Relaxed surfaces of GeBi2Te4 (R-3m)

Miller indices refer to the conventional cell with roughly a = 4.3 Å, c = 41.8 Å. A slab's termination, or an adsorbate's site, needn't be the most stable one. Unless it was free, the lattice is the bulk crystal's, which may come from another functional.

A (0001) slab with H added as an adsorbate (6 Bi, 3 Ge, 1 H and 12 Te atoms, net moment 1 μB), relaxed in r2SCAN+rVV10 with the first 15 atoms held:
22
Lattice="0 7.5091 0 -6.503 3.7545 0 0 0 25.423" pbc="T T F"
Te 0 0 5.984
Te -2.168 3.755 5.984
Te -4.335 7.509 5.984
Bi -4.335 2.503 7.715
Bi 0 2.503 7.715
Bi -2.168 6.258 7.715
Te -2.168 1.252 9.809
Te -4.335 5.006 9.809
Te 0 5.006 9.809
Ge 0 0 11.462
Ge -2.168 3.755 11.462
Ge -4.335 7.509 11.462
Te -4.335 2.503 13.114
Te 0 2.503 13.114
Te -2.168 6.258 13.114
Bi -2.163 1.258 15.183
Bi -4.38 4.958 15.201
Bi -0.066 4.996 15.2
Te -2.224 3.731 16.922
Te -0.051 7.474 16.922
Te -4.586 7.362 17.185
H -5.918 6.588 17.91

A (0001) slab with H added as an adsorbate (6 Bi, 3 Ge, 1 H and 12 Te atoms), relaxed in r2SCAN+rVV10 with the first 15 atoms held:
22
Lattice="0 7.5091 0 -6.503 3.7545 0 0 0 25.423" pbc="T T F"
Te 0 0 5.984
Te -2.168 3.755 5.984
Te -4.335 7.509 5.984
Bi -4.335 2.503 7.715
Bi 0 2.503 7.715
Bi -2.168 6.258 7.715
Te -2.168 1.252 9.809
Te -4.335 5.006 9.809
Te 0 5.006 9.809
Ge 0 0 11.462
Ge -2.168 3.755 11.462
Ge -4.335 7.509 11.462
Te -4.335 2.503 13.114
Te 0 2.503 13.114
Te -2.168 6.258 13.114
Bi -2.167 1.253 15.178
Bi -6.502 8.76 15.178
Bi -4.338 5.004 16.479
Te -1.743 3.507 17.103
Te -0.429 7.261 17.103
Te -4.337 8 17.103
H -4.336 5.005 18.278

A (0001) slab (6 Bi, 3 Ge and 12 Te atoms), relaxed in r2SCAN+rVV10 with the first 15 atoms held:
21
Lattice="0 7.5091 0 -6.503 3.7545 0 0 0 25.423" pbc="T T F"
Te 0 0 5.984
Te -2.168 3.755 5.984
Te -4.335 7.509 5.984
Bi -4.335 2.503 7.715
Bi 0 2.503 7.715
Bi -2.168 6.258 7.715
Te -2.168 1.252 9.809
Te -4.335 5.006 9.809
Te 0 5.006 9.809
Ge 0 0 11.462
Ge -2.168 3.755 11.462
Ge -4.335 7.509 11.462
Te -4.335 2.503 13.114
Te 0 2.503 13.114
Te -2.168 6.258 13.114
Bi -4.339 5.004 15.218
Bi -0.004 5.005 15.217
Bi -2.169 8.76 15.207
Te -2.172 3.751 16.946
Te -4.339 7.508 16.945
Te -0.005 7.508 16.946
